Relaxed structures: Fm-3m Ir(100) on I41/a BaWO4(001)

4 cells of Ir(100) on 1 of BaWO4(001), with [01-1] along [100]; the film is strained by +3.5% and +3.5% in the plane and −2.4% along its normal. The learned potential PET-MAD placed the film on the substrate, for up to three pairs of terminations. DFT then relaxed up to 6 Å on each side of the interface, with the rest of the substrate held and the rest of the film rigid, and the same atoms of each slab alone.

The interface (Ba6Ir28O24W6), relaxed in r2SCAN+rVV10:
64
Lattice="5.609 0 0 0 5.609 0 0 0 44.8" pbc="T T F"
O 4.385 2.014 7.137
O 1.208 3.602 7.136
W 5.605 2.802 8.142
Ba 2.805 5.607 8.057
O 0.81 1.493 9.076
O 4.795 4.106 9.087
O 3.533 1.507 10.212
O 2.076 4.098 10.211
Ba 0.001 0 11.199
W 2.805 2.803 11.2
O 1.509 2.088 12.198
O 4.1 3.521 12.198
O 4.1 0.717 13.338
O 1.509 4.892 13.338
W 2.804 0 14.338
Ba 0 2.804 14.338
O 2.088 1.295 15.338
O 3.521 4.314 15.338
O 4.892 1.295 16.478
O 0.717 4.314 16.478
W 0 0 17.478
Ba 2.804 2.804 17.478
O 1.295 0.717 18.478
O 4.314 4.892 18.478
O 4.314 2.088 19.618
O 1.295 3.521 19.618
W 0.002 2.803 20.601
Ba 2.807 0.019 20.697
O 0.7 1.499 21.589
O 4.939 4.114 21.595
O 3.431 1.682 23.031
O 2.326 4.33 23.092
Ba 5.533 5.604 23.732
W 2.685 2.886 24.093
O 0.988 2.282 24.441
O 4.092 3.727 25.095
Ir 4.012 2.193 26.522
Ir 1.202 2.313 26.504
Ir 3.996 5.18 26.611
Ir 1.22 5.111 26.683
Ir 2.6 0.937 28.368
Ir 5.414 0.915 28.373
Ir 2.593 3.67 28.382
Ir 5.435 3.685 28.368
Ir 4.008 5.102 30.246
Ir 1.202 2.301 30.271
Ir 4.014 2.3 30.258
Ir 1.207 5.097 30.256
Ir 2.609 0.898 32.119
Ir 5.413 0.898 32.119
Ir 2.609 3.702 32.119
Ir 5.413 3.702 32.119
Ir 1.208 2.3 34.003
Ir 4.012 2.3 34.003
Ir 1.208 5.105 34.003
Ir 4.012 5.105 34.003
Ir 2.611 0.896 35.889
Ir 5.415 0.896 35.889
Ir 2.611 3.7 35.889
Ir 5.415 3.7 35.889
Ir 1.211 2.296 37.64
Ir 4.016 2.296 37.64
Ir 1.211 5.1 37.64
Ir 4.016 5.1 37.64

The strained slab of Fm-3m Ir(100) alone (Ir28), relaxed in r2SCAN+rVV10:
28
Lattice="5.609 0 0 0 5.609 0 0 0 25.6" pbc="T T F"
Ir 1.239 2.326 7.306
Ir 4.044 2.326 7.306
Ir 1.239 5.131 7.307
Ir 4.044 5.131 7.306
Ir 2.642 0.924 9.046
Ir 5.446 0.924 9.046
Ir 2.642 3.728 9.045
Ir 5.446 3.729 9.045
Ir 1.239 2.326 10.938
Ir 4.044 2.326 10.938
Ir 1.239 5.131 10.938
Ir 4.044 5.131 10.938
Ir 2.641 0.924 12.8
Ir 5.446 0.924 12.8
Ir 2.641 3.729 12.8
Ir 5.446 3.729 12.8
Ir 1.24 2.327 14.683
Ir 4.045 2.327 14.683
Ir 1.24 5.131 14.683
Ir 4.045 5.131 14.683
Ir 2.643 0.922 16.57
Ir 5.448 0.922 16.57
Ir 2.643 3.726 16.57
Ir 5.448 3.726 16.57
Ir 1.243 2.322 18.32
Ir 4.048 2.322 18.32
Ir 1.243 5.127 18.32
Ir 4.048 5.127 18.32
